Relaxed surfaces of Tm3Pd3Ga8 (Immm)

Miller indices refer to the conventional cell with roughly a = 4.2 Å, b = 9.3 Å, c = 12.3 Å. A slab's termination, or an adsorbate's site, needn't be the most stable one. Unless it was free, the lattice is the bulk crystal's, which may come from another functional.

A (011) slab (32 Ga, 12 Pd and 12 Tm atoms), relaxed in r2SCAN with the first 22 atoms held:
56
Lattice="8.0527 0 0 -2.1443 8.0293 0 0 0 30.5235" pbc="T T F"
Ga 0.531 2.292 11.911
Ga -0.541 6.307 11.911
Pd 6.091 1.627 12.595
Pd 5.018 5.641 12.595
Ga 3.597 0.961 13.28
Ga 2.525 4.975 13.28
Tm 0.212 0.057 13.97
Tm -0.86 4.071 13.97
Ga 1.831 2.639 14.177
Pd 4.301 3.299 14.196
Ga 0.759 6.654 14.177
Pd 3.229 7.314 14.196
Ga 5.96 1.592 15.262
Ga 4.887 5.606 15.262
Ga 0.317 2.235 16.11
Ga -0.755 6.25 16.11
Tm 3.11 0.83 16.401
Tm 2.038 4.845 16.401
Ga 4.83 3.44 16.693
Ga 3.758 7.455 16.693
Ga 0.26 0.069 17.541
Ga -0.812 4.084 17.541
Ga 3.056 7.226 8.097
Ga 5.47 7.89 8.214
Ga 6.755 3.987 8.479
Ga 3.787 1.127 8.894
Tm 1.044 2.332 8.93
Ga 2.716 4.873 8.869
Tm 0.074 6.565 8.873
Ga 6.241 1.663 9.783
Ga 5.171 5.697 9.795
Ga 2.372 0.614 11.017
Ga 1.24 4.645 10.96
Pd 5.75 7.991 10.98
Tm 3.955 3.216 11.149
Pd 6.776 3.961 11.076
Tm 2.904 7.219 11.283
Pd 0.884 2.383 18.568
Pd -0.195 6.404 18.567
Ga 3.361 3.054 18.697
Ga 2.29 7.056 18.683
Tm 5.999 1.606 18.892
Tm 4.936 5.615 18.903
Ga 2.698 0.721 19.525
Ga 1.575 4.721 19.493
Pd 0.227 0.064 20.161
Pd -0.872 4.067 20.228
Ga 4.665 3.397 21.094
Ga 3.499 7.387 21.1
Tm 1.326 2.524 21.513
Tm 0.255 6.497 21.501
Pd 6.498 1.733 21.642
Pd 5.433 5.756 21.645
Ga 3.891 1.064 21.992
Ga 2.847 5.039 21.977
Ga 5.811 8.01 22.699
